Relaxed structures from a DFT study of gaseous FeS; name: iron monosulfide

They can include metastable forms and fragments. An ion may have rearranged or come apart. Learned potentials proposed many of the starting structures.

The neutral form of FeS (1 Fe and 1 S atoms, quintet), relaxed in ωB97X-D3(BJ):
2
pbc="F F F"
Fe 0.001 -0.41 -0.912
S -0.001 0.41 0.912

The cation of FeS (1 Fe and 1 S atoms, charge +1, sextet), relaxed in ωB97X-D3(BJ):
2
pbc="F F F"
Fe 0 -0.431 -0.919
S 0 0.431 0.919

The anion of FeS (1 Fe and 1 S atoms, charge -1, sextet), relaxed in ωB97X-D3(BJ):
2
pbc="F F F"
Fe 0.018 -0.424 -0.965
S -0.018 0.424 0.965
